Relaxed structures: Immm Nb3B4(001) on Cmcm Nb2B3(010)

1 cell of Nb3B4(001) on 1 of Nb2B3(010), with [100] along [001]; the film is strained by +0.1% and −0.6% in the plane and +0.2% along its normal. The learned potential PET-MAD placed the film on the substrate, for up to three pairs of terminations. DFT then relaxed up to 6 Å on each side of the interface, with the rest of the substrate held and the rest of the film rigid, and the same atoms of each slab alone.

The interface (20 B and 14 Nb atoms), relaxed in r2SCAN+rVV10:
34
Lattice="3.1233 0 0 0 3.3017 0 0 0 44.8" pbc="T T F"
Nb 0.782 1.65 6.661
B 2.344 3.297 7.359
B 0.781 3.3 8.3
Nb 2.342 1.649 9.217
B 0.78 3.3 10.098
B 2.342 3.3 10.995
Nb 0.781 1.651 11.87
B 2.342 0 12.781
B 0.781 0 13.744
Nb 2.342 1.651 14.471
Nb 0.781 0 16.321
B 2.342 1.651 17.048
B 0.781 1.651 18.012
Nb 2.342 0 18.922
B 0.781 1.651 19.816
B 2.343 1.651 20.709
Nb 0.781 0 21.6
B 2.343 1.651 22.514
B 0.781 1.651 23.482
Nb 2.343 0 24.206
Nb 0.781 1.651 26.049
B 2.343 0.001 26.789
B 0.781 0.001 27.747
Nb 2.343 1.651 28.655
B 0.781 0.001 29.565
B 2.343 0.001 30.514
Nb 0.782 1.651 31.265
Nb 2.343 0.001 33.098
B 0.78 1.652 33.831
B 2.34 1.651 34.783
Nb 0.779 3.301 35.685
B 2.341 1.65 36.589
B 0.78 1.648 37.529
Nb 2.342 0 38.236

The slab of Cmcm Nb2B3(010) alone (12 B and 8 Nb atoms), relaxed in r2SCAN+rVV10:
20
Lattice="3.1233 0 0 0 3.3017 0 0 0 30.72" pbc="T T F"
Nb 0.782 1.65 6.625
B 2.344 3.297 7.324
B 0.781 3.3 8.265
Nb 2.342 1.649 9.181
B 0.78 3.3 10.063
B 2.342 3.3 10.959
Nb 0.781 1.651 11.835
B 2.342 0 12.745
B 0.781 0 13.709
Nb 2.342 1.651 14.436
Nb 0.781 0 16.286
B 2.342 1.651 17.013
B 0.781 1.651 17.976
Nb 2.342 0 18.887
B 0.781 1.651 19.788
B 2.342 1.651 20.672
Nb 0.78 0 21.57
B 2.343 1.651 22.528
B 0.781 1.651 23.43
Nb 2.343 0 24.134

The strained slab of Immm Nb3B4(001) alone (8 B and 6 Nb atoms), relaxed in r2SCAN+rVV10:
14
Lattice="3.1233 0 0 0 3.3017 0 0 0 25.6" pbc="T T F"
Nb 0.786 1.654 6.708
B 2.348 0.003 7.418
B 0.786 0.003 8.321
Nb 2.347 1.654 9.266
B 0.786 0.003 10.178
B 2.348 0.003 11.129
Nb 0.786 1.654 11.883
Nb 2.348 0.003 13.716
B 0.784 1.655 14.449
B 2.345 1.653 15.402
Nb 0.783 0.002 16.303
B 2.345 1.653 17.207
B 0.784 1.651 18.147
Nb 2.346 0.003 18.854
